Relaxed point defects in HfSc7La8O24 (P-1)

Each is one defect in a periodic cell, named by the atoms that it adds and removes. Nearby atoms may have rearranged, and its site needn't be the most stable one. Unless it was free, the lattice is the bulk crystal's, which may come from another functional.

One O vacancy (Hf2La16O47Sc14), relaxed in r2SCAN:
79
Lattice="7.9729 8.1382 -0.0022 8.13 -0.0033 8.1032 8.1316 -0.0004 -8.1049" pbc="T T T"
O 8.667 0.231 -6.079
La 9.986 2.233 -6.101
O 12.606 4.361 -6.065
La 13.944 6.34 -6.037
O 6.092 0.385 -4.476
O 11.761 2.055 -4.454
O 10.068 4.434 -4.478
O 15.734 6.106 -4.397
Sc 16.105 8.131 -4.056
Sc 4.062 0.01 -4.03
Sc 12.2 0.029 -4.037
Sc 12.096 4.091 -4.034
Sc 16.159 4.075 -4.047
O 8.464 2.02 -3.643
O 14.137 3.69 -3.617
O 12.455 6.114 -3.627
O 18.143 7.774 -3.623
O 8.296 4.475 -2.055
O 4.362 0.585 -2.029
O 12.448 0.555 -2.019
La 10.269 1.867 -2.047
La 14.443 1.893 -2.001
La 6.293 1.98 -2.033
O 11.576 3.836 -2.013
O 16.442 4.585 -2.012
La 14.226 5.853 -2.039
La 10.181 5.971 -1.964
La 18.413 5.952 -2.044
O 15.581 7.88 -1.99
O 20.502 6.113 -0.469
O 10.054 7.912 -0.463
O 8.47 2.018 -0.386
O 16.556 2.005 -0.409
O 6.021 3.74 -0.415
O 14.156 3.725 -0.428
O 12.461 6.128 -0.388
O 18.116 7.782 -0.431
Sc 4.084 0.035 -0.018
Hf 8.138 0.016 0.007
Sc 12.204 -0.003 -0.001
Sc 16.184 4.041 -0.001
Sc 12.117 4.079 0.004
Sc 20.251 4.087 0
Sc 8.042 4.24 0.027
Hf 7.982 7.912 0.011
O 14.238 0.325 0.436
O 6.138 0.398 0.432
O 11.812 2.037 0.428
O 18.198 4.426 0.426
O 15.781 6.133 0.426
O 3.698 2.066 0.45
O 10.097 4.391 0.475
O 8.667 0.269 2.008
La 13.956 2.158 2.026
La 9.986 2.323 2.01
O 15.921 3.519 2.014
O 7.751 3.597 2.033
O 12.619 4.35 2.031
O 19.896 7.614 2.026
O 11.834 7.688 2.019
La 5.807 2.216 2.053
La 9.931 6.232 2.106
La 17.995 6.202 2.058
La 13.935 6.32 2.055
O 6.096 0.378 3.642
O 11.782 2.034 3.607
O 15.774 6.102 3.622
O 10.06 4.398 3.661
Sc 16.187 4.054 4.032
Sc 8.134 0.002 4.053
Sc 12.105 4.046 4.051
O 14.146 3.689 4.432
O 12.402 6.107 4.424
O 8.44 2.031 4.473
O 18.139 7.768 4.491
La 14.229 5.848 6.032
La 10.239 1.819 6.089
O 11.611 3.8 6.074
O 15.588 7.867 6.07
